Relaxed structures: amorphous Ge44Sb22Se34

A learned potential made each cell by melting and quenching, and DFT then relaxed it at 0 K.

A cell of the glass, with its volume free (Ge44Sb22Se34), relaxed in r2SCAN+rVV10:
100
Lattice="14.1497 0 0 0 14.1497 0 0 0 14.1497" pbc="T T T"
Se 12.834 1.23 0.118
Ge 0.166 9.329 0.117
Ge 2.857 0.348 0.362
Sb 7.498 7.276 0.375
Se 6.357 3.302 0.766
Ge 13.241 13.097 0.924
Se 5.062 13.956 0.923
Se 9.623 13.197 0.96
Ge 8.431 11.174 1.148
Ge 1.487 12.638 1.137
Sb 9.885 8.899 1.185
Se 2.467 2.535 1.41
Sb 14.113 4.029 1.383
Se 10.244 3.157 1.722
Se 12.143 5.963 2.153
Ge 8.02 3.331 2.44
Se 1.641 5.717 2.441
Se 3.73 8.894 2.532
Ge 0.067 9.294 2.675
Sb 5.371 5.799 2.92
Sb 10.202 0.28 3.322
Sb 11.961 10.541 3.343
Ge 12.599 13.143 3.33
Ge 13.966 6.948 3.372
Sb 7.036 11.18 3.401
Se 13.286 2.691 3.473
Ge 2.323 12.367 3.458
Sb 4.658 13.728 3.54
Ge 3.197 1.918 3.618
Se 7.818 5.336 3.743
Sb 8.254 8.57 3.69
Se 7.34 1.555 3.82
Ge 11.243 4.157 3.88
Ge 2.106 9.949 3.94
Se 4.37 3.884 4.599
Sb 5.144 8.091 4.559
Ge 0.513 13.525 4.67
Sb 9.131 12.304 4.923
Sb 1.174 1.89 5.32
Se 13.837 6.237 5.667
Se 10.879 1.529 5.84
Ge 12.009 9.899 5.919
Ge 9.783 8.784 5.973
Sb 8.394 1.886 6.334
Se 3.4 0.337 6.416
Se 7.286 13.613 6.403
Ge 1.941 9.197 6.452
Ge 13.763 8.374 6.762
Se 8.035 10.135 7.028
Ge 0.438 12.782 7.031
Sb 3.079 4.173 7.09
Se 6.538 6.836 7.071
Sb 5.113 2.091 7.182
Ge 8.508 5.194 7.193
Se 10.343 6.831 7.256
Sb 12.163 11.93 7.592
Se 2.131 11.259 7.697
Ge 9.402 12.727 7.962
Ge 4.593 6.004 8.312
Ge 3.313 8.179 8.422
Ge 7.007 8.735 8.64
Sb 0.798 0.733 8.656
Se 4.945 9.905 8.791
Se 9.725 0.909 8.967
Ge 13.368 8.288 9.238
Se 12.364 4.162 9.418
Ge 5.187 1.171 9.73
Se 8.303 4.985 9.762
Ge 12.246 10.438 9.815
Ge 9.771 11.006 10.013
Se 1.976 4.198 10.158
Ge 11.989 6.427 10.218
Sb 2.967 13.828 10.248
Sb 12.791 0.002 10.426
Ge 5.907 5.455 10.361
Se 6.492 13.463 10.509
Sb 1.545 8.45 10.554
Ge 8.451 8.95 10.683
Ge 9.571 6.729 10.949
Ge 8.665 0.178 10.975
Ge 5.705 3.136 11.089
Ge 13.933 3.894 11.222
Ge 1.924 11.135 11.318
Ge 13.615 11.761 11.401
Ge 3.415 3.359 11.949
Se 9.812 12.451 11.944
Ge 14.015 1.526 12.22
Ge 2.307 1.191 12.315
Se 4.595 8.5 12.314
Se 13.151 5.935 12.443
Se 9.166 1.715 12.706
Ge 6.901 9.098 12.655
Ge 7.543 3.463 12.815
Ge 5.438 6.286 12.77
Ge 1.211 7.134 13.044
Sb 9.353 5.478 13.345
Se 3.394 5.132 13.53
Sb 12.292 11.048 13.637
Se 6.673 11.219 13.631
Se 2.202 10.736 13.917

A cell of the glass, with its volume free (Ge44Sb22Se34), relaxed in r2SCAN+rVV10:
100
Lattice="13.8905 0 0 0 13.8905 0 0 0 13.8905" pbc="T T T"
Ge 1.386 12.949 0.138
Ge 6.546 5.818 0.198
Ge 6.257 3.348 0.467
Ge 3.78 0 0.557
Se 9.165 0.309 0.557
Ge 12.249 9.342 0.646
Sb 2.301 6.576 0.725
Se 12.937 1.97 0.767
Ge 8.715 11.476 0.89
Se 11.17 11.597 1.24
Sb 3.823 2.589 1.362
Se 10.663 8.003 2.028
Se 6.801 7.221 2.077
Se 13.345 5.259 2.224
Sb 9.836 3.893 2.29
Se 3.667 9.349 2.307
Se 0.485 12.49 2.349
Ge 13.32 0.677 2.73
Sb 7.442 2.349 2.667
Se 4.338 13.266 2.815
Se 3.708 5.521 3.212
Ge 12.486 7.236 3.31
Sb 7.656 10.622 3.334
Se 0.297 8.876 3.364
Ge 4.947 11.012 3.386
Sb 8.497 6.027 3.8
Se 1.104 1.934 4.01
Ge 3.777 7.78 4.116
Se 7.859 13.072 4.144
Se 11.418 0.688 4.161
Ge 13.687 4.086 4.352
Ge 11.255 3.107 4.558
Sb 6.348 4.215 4.653
Ge 1.934 5.361 4.964
Se 11 11.104 4.973
Se 5.826 7.848 5.374
Se 12.144 6.823 5.643
Sb 1.46 7.908 5.554
Sb 9.113 9.421 5.643
Se 4.278 1.741 5.73
Ge 4.563 11.289 5.822
Se 2.371 12.207 5.906
Ge 10.055 5.58 6.164
Ge 6.678 12.709 6.193
Se 7.882 2.841 6.369
Ge 0.491 1.349 6.451
Sb 12.874 10.773 6.722
Ge 6.253 1.155 6.897
Se 3.008 4.994 6.967
Sb 4.358 8.988 7.213
Sb 11.133 3.402 7.314
Ge 12.788 13.436 7.301
Sb 2.792 0.416 7.412
Ge 7.998 11.072 7.444
Sb 0.125 3.815 7.452
Sb 10.249 0.333 7.788
Se 8.961 7.174 7.963
Ge 6.255 10.041 8.757
Ge 11.277 10.224 8.838
Se 4.998 12.141 8.943
Se 13.081 7.104 9.02
Ge 9.591 11.968 9.092
Se 5.912 5.312 9.197
Se 6.025 1.27 9.297
Se 1.901 9.963 9.401
Se 0.148 13.31 9.397
Ge 3.465 2.472 9.576
Ge 7.41 3.329 9.556
Ge 10.694 7.895 9.682
Ge 0.829 3.353 10.052
Sb 10.375 4.213 10.052
Ge 7.677 6.616 10.169
Se 2.353 6.266 10.277
Sb 10.626 1.359 10.428
Ge 12.909 5.033 10.536
Ge 0.199 8.781 10.625
Ge 13.292 1.355 10.672
Ge 6.967 8.942 10.782
Sb 12.55 10.877 11.085
Ge 4.176 12.669 11.096
Se 2.903 0.806 11.338
Ge 2.989 10.554 11.468
Ge 9.009 12.163 11.534
Sb 3.885 4.618 11.553
Ge 4.865 8.994 12.083
Ge 7.347 2.76 12.168
Ge 1.176 7.167 12.209
Se 10.964 9.135 12.376
Ge 7.719 0.257 12.469
Se 12.949 5.998 12.668
Sb 8.788 6.345 12.726
Ge 8.468 9.927 12.701
Ge 13.276 0.273 12.967
Sb 9.781 3.643 12.969
Ge 5.596 12.879 13.033
Ge 10.955 13.025 13.068
Ge 4.533 6.76 13.16
Se 1.566 10.593 13.406
Sb 1.893 3.886 13.554
Se 5.77 10.578 13.802

A cell of the glass, with its volume free (Ge44Sb22Se34), relaxed in r2SCAN+rVV10:
100
Lattice="14.0256 0 0 0 14.0256 0 0 0 14.0256" pbc="T T T"
Se 8.872 11.013 0.026
Se 13.432 0.905 0.41
Ge 5.1 13.149 0.41
Ge 7.478 3.918 0.537
Ge 3.941 8.869 0.46
Se 5.222 3.272 0.652
Se 12.22 6.353 0.909
Ge 10.748 9.765 1.035
Ge 1.568 9.366 1.052
Sb 1.673 3.446 1.702
Ge 5.297 1.203 1.889
Ge 10.849 2.936 1.917
Ge 3.054 5.737 1.979
Ge 5.824 9.399 2
Sb 7.145 7.104 2.134
Sb 7.276 11.652 2.138
Se 2.837 11.184 2.328
Ge 12.248 1.056 2.549
Se 1.358 7.366 2.488
Ge 8.542 3.194 2.623
Ge 9.583 8.148 2.622
Sb 0.952 12.949 2.617
Se 10.369 13.587 2.592
Ge 12.056 4.842 2.767
Ge 11.236 11.426 2.85
Ge 3.287 1.912 3.226
Se 7.29 1.266 3.352
Se 4.616 5.61 3.855
Ge 10.462 6.209 4.025
Sb 0.257 4.226 4.093
Sb 9.148 10.295 4.149
Ge 13.371 11.413 4.055
Se 8.428 4.914 4.304
Sb 4.373 9.661 4.294
Sb 13.195 8.79 4.353
Ge 13.544 1.677 4.747
Ge 4.372 3.421 4.845
Se 5.535 11.931 4.837
Sb 1.894 0.327 4.885
Sb 6.339 7.862 5.778
Sb 6.811 2.895 5.883
Se 2.161 6.989 5.97
Se 12.762 12.293 6.208
Se 10.811 6.797 6.312
Sb 11.415 9.997 6.343
Ge 0.842 8.859 6.392
Ge 7.16 10.775 6.358
Se 10.545 2.868 6.699
Se 2.929 3.436 6.739
Se 8.452 13.176 6.672
Se 2.169 10.716 7.029
Ge 6.543 0.573 7.222
Ge 12.346 1.278 7.222
Ge 4.157 7.342 7.252
Ge 11.379 4.81 7.813
Se 6.434 4.32 8.125
Ge 4.161 4.988 8.095
Ge 13.885 4.989 8.113
Sb 7.902 7.213 8.18
Se 13.173 8.673 8.263
Sb 4.247 13.662 8.402
Ge 3.515 9.376 8.588
Se 9.257 9.485 8.598
Sb 5.561 11.144 8.759
Se 0.079 2.646 8.893
Ge 8.519 12.932 9.226
Se 7.701 1.369 9.29
Se 10.954 13.401 9.413
Se 9.83 5.019 9.681
Sb 0 10.637 9.826
Se 3.15 4.763 10.185
Ge 5.495 1.056 10.386
Sb 13.662 6.384 10.445
Sb 5.948 7.495 10.355
Se 1.965 13.358 10.53
Sb 2.098 8.778 10.822
Ge 9.878 8.932 10.836
Ge 11.007 6.632 11.025
Ge 0.249 2.561 11.352
Ge 6.156 11.246 11.354
Ge 11.907 10.259 11.502
Ge 4.475 3.13 11.55
Se 6.896 5.447 11.632
Ge 2.526 1.406 11.725
Ge 10.85 13.848 11.746
Sb 7.492 9.05 12.178
Ge 6.259 13.58 12.236
Se 0.256 4.717 12.342
Sb 3.784 10.513 12.382
Ge 12.239 1.725 12.493
Se 8.513 2.582 12.713
Ge 1.659 12.253 12.796
Se 12.134 12.199 12.863
Ge 10.497 5.768 13.308
Se 12.359 8.893 13.427
Sb 8.679 13.954 13.374
Ge 10.709 3.337 13.507
Ge 7.988 6.218 13.702
Se 2.789 0.211 13.933
Se 4.229 6.525 14.02

A cell of the glass, with its volume free (Ge44Sb22Se34), relaxed in r2SCAN+rVV10:
100
Lattice="13.9537 0 0 0 13.9537 0 0 0 13.9537" pbc="T T T"
Se 7.478 2.448 0.014
Se 2.396 12.623 0.018
Se 2.353 7.84 0.113
Ge 11.334 6.092 0.298
Ge 7.628 4.614 1.152
Se 11.48 8.279 1.245
Sb 7.378 9.046 1.241
Ge 8.722 12.83 1.254
Se 0.072 1.323 1.465
Ge 5.224 5.444 1.464
Se 11.067 13.244 1.54
Ge 3.778 9.31 1.593
Ge 7.711 1.039 1.936
Sb 11.987 4.239 2.169
Ge 0.876 4.335 2.321
Ge 5.39 12.464 2.448
Ge 3.822 2.026 2.498
Se 5.475 7.612 2.616
Ge 7.52 11.311 2.767
Se 13.908 11.278 2.784
Se 1.487 6.698 3.055
Sb 9.736 7.942 3.199
Ge 1.63 1.164 3.259
Ge 5.673 0.736 3.384
Ge 4.381 4.213 3.425
Ge 8.662 4.601 3.514
Ge 11.769 12.089 3.512
Sb 9.563 1.998 3.587
Ge 3.592 11.529 3.933
Ge 1.456 12.726 3.879
Sb 11.856 6.237 4.231
Ge 13.78 8.229 4.453
Ge 10.244 10.351 4.453
Ge 6.512 4.06 4.702
Se 2.969 9.353 4.73
Sb 2.842 5.63 5.113
Ge 8.184 11.58 5.145
Sb 0.865 2.85 5.235
Ge 6.454 1.715 5.493
Sb 11.993 1.984 5.542
Se 12.205 13.343 5.605
Se 8.126 7.866 5.747
Sb 8.713 0.303 5.944
Se 4.084 12.79 6.047
Se 11.54 9.694 6.348
Ge 6.585 9.854 6.345
Ge 1.619 12.905 6.334
Sb 5.813 5.883 6.514
Ge 10.992 5.638 6.643
Se 0.583 7.476 6.715
Se 9.14 4.174 6.98
Ge 2.127 9.297 7.003
Ge 10.083 7.928 7.19
Ge 1.653 1.249 7.292
Sb 4.389 1.868 7.379
Se 3.93 4.385 7.63
Se 0.908 11.202 7.814
Sb 3.991 8.038 8.416
Ge 12.151 4.555 8.514
Ge 7.848 5.748 8.479
Se 6.685 13.338 8.517
Sb 11.531 1.958 8.586
Se 7.477 9.693 8.643
Ge 4.658 11.948 8.555
Se 0.564 4.433 8.756
Ge 0.246 2.099 9.211
Se 12.179 9.25 9.448
Se 10.103 12.4 9.629
Ge 10.116 8.011 9.705
Se 3.213 13.384 9.956
Se 7.329 3.965 10.122
Ge 7.842 11.801 10.12
Sb 4.996 1.319 10.175
Sb 2.024 6.967 10.234
Ge 11.072 5.817 10.311
Sb 5.322 9.741 10.37
Se 2.931 2.947 10.766
Se 13.331 13.164 10.866
Sb 4.187 5.235 11.045
Ge 9.364 4.371 11.34
Se 6.392 7.496 11.348
Sb 10.278 1.869 11.355
Se 0.955 10.217 11.502
Ge 0.193 1.3 11.619
Ge 12.865 8.894 11.663
Ge 2.968 8.859 11.898
Ge 10.537 12.797 12.001
Sb 13.014 6.213 12.136
Sb 8.707 8.324 12.238
Se 12.367 2.627 12.667
Se 11.584 10.502 12.945
Ge 13.71 11.955 13.038
Se 8.226 12.199 12.952
Ge 9.025 5.802 13.344
Ge 3.462 5.649 13.644
Ge 1.721 0.994 13.65
Sb 4.13 2.12 13.845
Se 5.363 10.044 13.81
Sb 4.957 13.181 13.783
Se 1.434 4.415 13.862

A cell of the glass, with its volume free (Ge44Sb22Se34), relaxed in r2SCAN+rVV10:
100
Lattice="14.0254 0 0 0 14.0254 0 0 0 14.0254" pbc="T T T"
Sb 11.107 9.445 0.101
Sb 6.669 1.631 0.181
Se 10.9 4.807 0.346
Ge 3.256 5.768 0.422
Se 7.724 8.863 0.572
Se 10.372 1.157 0.704
Se 2.497 12.175 0.778
Sb 5.226 9.574 0.915
Ge 14.011 2.524 1.068
Ge 13.217 5.075 1.291
Ge 12.442 7.682 1.731
Ge 12.867 12.432 1.656
Ge 12.487 0.789 1.878
Ge 0.445 9.082 1.993
Se 7.28 5.272 2.069
Sb 10.493 11.381 2.156
Ge 4.951 6.057 2.306
Ge 8.683 7.373 2.317
Ge 0.983 11.537 2.491
Se 1.741 1.872 2.615
Ge 1.709 4.65 2.997
Sb 7.353 12.375 3.039
Se 1.89 7.544 3.315
Se 4.173 4.146 3.718
Se 4.984 13.182 3.754
Ge 4.744 7.975 4.096
Ge 7.571 3.704 4.165
Se 10 4.384 4.213
Se 8.868 0.08 4.252
Se 12.211 1.048 4.251
Sb 11.715 7.835 4.339
Se 7.352 8.138 4.373
Ge 0.441 1.779 4.64
Ge 2.092 11.882 4.709
Ge 8.119 10.433 4.904
Sb 10.872 10.567 4.868
Ge 4.537 11.123 5.068
Sb 0.419 7.541 5.542
Sb 0.384 4.385 5.564
Ge 4.38 5.724 5.621
Se 0.207 10.422 5.597
Ge 9.614 6.442 5.708
Ge 1.721 0.136 5.969
Se 5.363 1.62 6.237
Se 6.771 5.233 6.28
Ge 10.918 3.222 6.363
Ge 8.044 13.833 6.547
Ge 2.689 4.187 6.931
Se 8.646 2.154 7.168
Ge 3.194 1.689 7.327
Se 3.08 8.304 7.395
Se 4.544 12.219 7.39
Ge 8.016 10.408 7.453
Ge 6.483 3.198 7.637
Se 9.959 8.947 7.554
Sb 13.805 13.555 7.641
Ge 0.803 11.187 7.816
Se 10.181 5.09 7.862
Se 10.316 13.284 8.087
Se 13.043 7.166 8.259
Ge 3.107 10.552 8.313
Se 6.28 9.101 8.402
Ge 10.909 1.699 8.837
Se 2.075 5.007 9.217
Ge 8.511 12.131 9.18
Ge 12.085 5.224 9.498
Se 6.02 6.14 9.648
Ge 3.359 1.018 9.731
Se 13.425 2.265 9.787
Ge 3.089 7.329 9.754
Se 13.771 10.361 9.778
Sb 10.958 8.94 9.922
Sb 6.279 13.589 9.86
Ge 0.463 8 10.027
Ge 5.783 3.793 10.064
Sb 0.9 0.047 10.226
Ge 3.407 3.354 10.576
Ge 6.76 9.536 10.71
Sb 2.769 11.559 10.805
Sb 9.453 2.759 10.957
Se 10.587 6.529 11.126
Sb 9.094 10.669 11.3
Ge 5.37 11.473 11.378
Se 11.767 13 11.916
Sb 8.073 0.463 11.957
Sb 6.894 7.182 11.99
Ge 13.42 2.974 12.078
Sb 12.895 7.492 12.235
Sb 6.854 4 12.583
Sb 4.197 7.824 12.833
Sb 0.546 5.262 12.939
Ge 4.129 3.888 12.961
Ge 1.285 11.05 13.035
Se 0.798 1.35 13.116
Ge 11.123 2.853 13.056
Ge 12.846 11.486 13.416
Ge 9.785 12.912 13.421
Se 4.132 1.548 13.689
Se 5.78 11.87 13.691
Se 1.35 8.741 13.791

A cell of the glass, with its volume free (Ge44Sb22Se34), relaxed in r2SCAN+rVV10:
100
Lattice="13.9664 0 0 0 13.9664 0 0 0 13.9664" pbc="T T T"
Se 10.412 2.211 0.084
Se 3.804 1.766 0.22
Ge 9.795 10.514 0.162
Ge 1.994 11.124 0.225
Sb 7.082 10.791 0.258
Ge 0.266 4.157 0.468
Sb 8.387 6.573 0.522
Sb 13.505 9.966 0.486
Ge 11.146 13.942 0.501
Se 5.596 5.3 0.587
Ge 12.569 5.996 0.743
Ge 4.542 8.526 0.789
Se 7.337 0.183 1.032
Se 1.455 13.258 1.169
Ge 2.629 6.964 1.39
Ge 5.11 3.251 1.569
Ge 0.245 7.655 1.634
Se 3.842 10.695 1.68
Ge 6.878 8.391 1.873
Ge 7.26 2.223 2.317
Ge 9.726 3.122 2.297
Sb 10.496 6.196 2.496
Sb 1.038 2.674 2.618
Sb 10.89 9.151 2.613
Ge 10.249 13.199 2.702
Sb 5.987 13.056 3.053
Se 3.422 3.598 3.467
Ge 8.418 9.538 3.529
Se 12.264 12.132 3.494
Ge 3.368 6.061 3.59
Se 10.607 1.366 3.788
Ge 5.823 6.941 3.809
Ge 8.335 11.978 3.816
Se 1.191 10.191 3.952
Ge 0.149 8.041 4.077
Sb 13.264 4.337 4.237
Se 6.178 1.368 4.349
Se 7.416 5.184 4.56
Se 1.239 0.179 4.933
Sb 11.8 8.475 5.303
Sb 1.356 6.08 5.456
Se 5.673 8.573 5.622
Se 4.611 12.122 5.716
Ge 8.063 8.604 5.794
Ge 11.765 12.391 5.825
Sb 8.579 2.541 6.048
Ge 9.283 12.36 6.072
Ge 8.805 6.272 6.212
Ge 11.338 5.812 6.262
Ge 1.208 10.837 6.25
Ge 13.299 0.326 6.355
Ge 12.872 2.751 6.41
Ge 2.474 13.05 6.807
Se 2.421 8.776 6.914
Ge 12.733 10.39 6.97
Ge 7.891 0.153 7.057
Se 4.401 5.571 7.19
Se 10.754 3.206 7.536
Ge 5.874 12.778 7.608
Sb 8.792 10.328 7.721
Se 0.44 3.506 8.116
Sb 4.353 3.191 8.246
Ge 7.065 3.353 8.187
Se 7.607 5.799 8.378
Se 12.012 7.043 8.364
Ge 4.395 9.438 8.366
Se 0.12 13.655 8.595
Ge 0.849 8.694 8.89
Se 4.406 0.174 9.018
Ge 4.245 6.963 9.125
Ge 6.542 10.939 9.217
Se 10.931 13.837 9.177
Sb 11.293 9.73 9.291
Ge 8.622 0.318 9.38
Ge 0.087 1.787 9.725
Se 1.833 6.485 9.688
Se 2.575 10.59 9.782
Se 8.098 2.521 10.242
Sb 11.703 5.289 10.322
Sb 8.824 5.642 10.79
Se 8.682 8.249 10.849
Ge 11.601 12.144 10.834
Se 7.494 12.742 10.906
Ge 4.003 3.88 10.955
Se 5.367 5.995 10.997
Se 12.198 2.115 11.233
Ge 5.258 13.779 11.251
Se 1.783 1.782 11.38
Sb 13.512 8.841 11.838
Se 13.807 12.531 11.806
Sb 3.722 11.416 12.033
Sb 2.175 7.573 12.083
Sb 5.6 9.241 12.304
Sb 5.735 2.262 12.406
Ge 11.849 6.912 12.503
Se 10.085 12.628 12.711
Ge 13.904 2.206 12.921
Ge 9.834 8.313 12.975
Sb 2.562 5.094 13.427
Ge 13.567 13.877 13.77
